Relaxed structures: Fddd BaAu2P4(001) on F-43m CdTe(110)

2 cells of BaAu2P4(001) on 2 of CdTe(110), with [100] along [001]; the film is strained by +3.8% and +0.1% in the plane and −1.7% along its normal. The learned potential PET-MAD placed the film on the substrate, for up to three pairs of terminations. DFT then relaxed up to 6 Å on each side of the interface, with the rest of the substrate held and the rest of the film rigid, and the same atoms of each slab alone.

The strained slab of Fddd BaAu2P4(001) alone (20 Au, 10 Ba and 40 P atoms), relaxed in r2SCAN+rVV10:
70
Lattice="0 6.5269 0 -9.2304 0 0 0 0 38.4" pbc="T T F"
P -5.707 1.645 6.633
P -1.133 4.925 6.753
Au -8.983 0.297 6.983
Au -4.362 3.53 7.059
P -7.562 2.186 7.392
P -2.981 5.42 7.6
Ba -1.769 2.245 8.474
Ba -6.412 5.569 8.489
P -7.642 2.165 10.21
P -5.561 2.888 10.224
P -3.013 5.472 10.224
P -0.912 6.141 10.228
Au -4.291 0.918 10.395
Au -8.916 4.142 10.379
Au -2.007 2.496 12.075
Au -6.622 5.76 12.075
P -0.739 0.5 12.24
P -7.885 1.236 12.24
P -5.354 3.764 12.24
P -3.27 4.499 12.24
Ba -4.308 0.862 13.92
Ba -8.923 4.126 13.92
P -7.873 0.507 15.597
P -0.74 1.225 15.593
P -3.258 3.771 15.597
P -5.355 4.489 15.593
Au -6.618 2.499 15.769
Au -2.003 5.762 15.769
Au -4.311 0.863 17.439
Au -8.926 4.127 17.439
P -0.953 2.135 17.608
P -3.047 2.854 17.607
P -5.568 5.398 17.608
P -7.662 6.118 17.607
Ba -6.615 2.49 19.289
Ba -2 5.754 19.289
P -3.046 2.129 20.967
P -0.961 2.864 20.971
P -7.661 5.392 20.967
P -5.576 6.127 20.971
Au -8.927 0.863 21.129
Au -4.312 4.127 21.129
Au -6.622 2.496 22.822
Au -2.007 5.76 22.822
P -5.354 0.5 22.987
P -3.27 1.236 22.987
P -0.739 3.764 22.987
P -7.885 4.499 22.987
Ba -8.923 0.862 24.667
Ba -4.308 4.126 24.667
P -3.258 0.507 26.343
P -5.355 1.225 26.34
P -7.873 3.771 26.343
P -0.74 4.489 26.34
Au -2.003 2.499 26.515
Au -6.618 5.762 26.515
Au -8.93 0.862 28.147
Au -4.315 4.126 28.147
P -5.616 2.198 28.347
P -7.709 2.838 28.316
P -1 5.462 28.347
P -3.094 6.101 28.316
Ba -2.192 2.218 30.039
Ba -6.807 5.481 30.039
P -5.687 2.192 31.056
P -1.072 5.456 31.056
Au -4.312 0.326 31.558
Au -8.927 3.589 31.558
P -7.586 1.679 31.721
P -2.971 4.942 31.721
